Relaxed structures from a DFT study of the reaction CO2* → CO* + O* on Ru(10-15) precovered with 8.9 O per nm²

They can include metastable forms and reference structures, such as a clean host or a free molecule. Learned potentials proposed many of the starting structures, and made any amorphous part.

A slab (O12Ru80), relaxed in rev-vdW-DF2 with the first 40 atoms held:
92
Lattice="12.5651 0 0 -1.1695 10.7792 0 0 0 22.5" pbc="T T F"
Ru 6.883 0.747 6
Ru 6.591 3.442 6
Ru 6.299 6.136 6
Ru 6.006 8.831 6
Ru 0.308 0.034 6.134
Ru 0.016 2.728 6.134
Ru -0.276 5.423 6.134
Ru -0.569 8.118 6.134
Ru 4.544 1.856 6.804
Ru 4.252 4.551 6.804
Ru 3.96 7.246 6.804
Ru 3.667 9.941 6.804
Ru 10.535 1.143 6.937
Ru 10.242 3.838 6.937
Ru 9.95 6.533 6.937
Ru 9.657 9.227 6.937
Ru 2.498 0.271 7.607
Ru 2.205 2.966 7.607
Ru 1.913 5.661 7.607
Ru 1.621 8.355 7.607
Ru 8.196 2.252 7.741
Ru 7.903 4.947 7.741
Ru 7.611 7.642 7.741
Ru 7.318 10.337 7.741
Ru 0.159 1.381 8.411
Ru -0.134 4.075 8.411
Ru -0.426 6.77 8.411
Ru -0.718 9.465 8.411
Ru 6.149 0.667 8.544
Ru 5.857 3.362 8.544
Ru 5.564 6.057 8.544
Ru 5.272 8.752 8.544
Ru 10.385 2.49 9.214
Ru 10.092 5.185 9.214
Ru 9.8 7.88 9.214
Ru 9.508 10.574 9.214
Ru 3.81 1.777 9.348
Ru 3.518 4.471 9.348
Ru 3.225 7.166 9.348
Ru 2.933 9.861 9.348
Ru 8.332 0.909 9.983
Ru 8.048 3.595 9.979
Ru 7.779 6.291 10.007
Ru 7.49 8.998 10.006
Ru 1.759 0.191 10.112
Ru 1.173 5.582 10.112
Ru 1.486 2.889 10.184
Ru 0.91 8.279 10.175
Ru 5.965 2.009 10.828
Ru 5.68 4.714 10.812
Ru 5.397 7.402 10.804
Ru 5.101 10.093 10.813
Ru 11.98 1.309 10.913
Ru 11.689 3.985 10.913
Ru 11.37 6.682 10.917
Ru 11.076 9.387 10.917
Ru 3.989 0.43 11.629
Ru 3.668 3.127 11.614
Ru 3.404 5.826 11.631
Ru 3.083 8.513 11.62
Ru 9.044 7.796 11.732
Ru 9.686 2.417 11.809
Ru 9.362 5.139 11.766
Ru 8.786 10.461 11.764
Ru 1.615 1.573 12.448
Ru 1.329 4.201 12.448
Ru 1.003 6.968 12.43
Ru 0.721 9.579 12.43
Ru 7.532 0.794 12.5
Ru 7.243 3.54 12.483
Ru 6.989 6.251 12.452
Ru 6.707 8.865 12.454
Ru 11.23 8.034 13.142
O 9.353 0.94 13.215
Ru 11.898 2.655 13.151
O 9.049 3.788 13.227
Ru 11.565 5.356 13.17
Ru 10.982 10.725 13.169
O 2.899 0.305 13.274
O 2.311 5.715 13.275
Ru 5.401 1.972 13.379
Ru 5.106 4.628 13.366
Ru 4.806 7.363 13.358
Ru 4.524 10.006 13.367
O 0.5 1.411 14.148
O 0.205 4.12 14.149
O -0.123 6.834 14.139
O -0.41 9.469 14.137
O 5.493 0.593 14.698
O 5.213 3.296 14.742
O 4.902 5.988 14.69
O 4.651 8.684 14.738
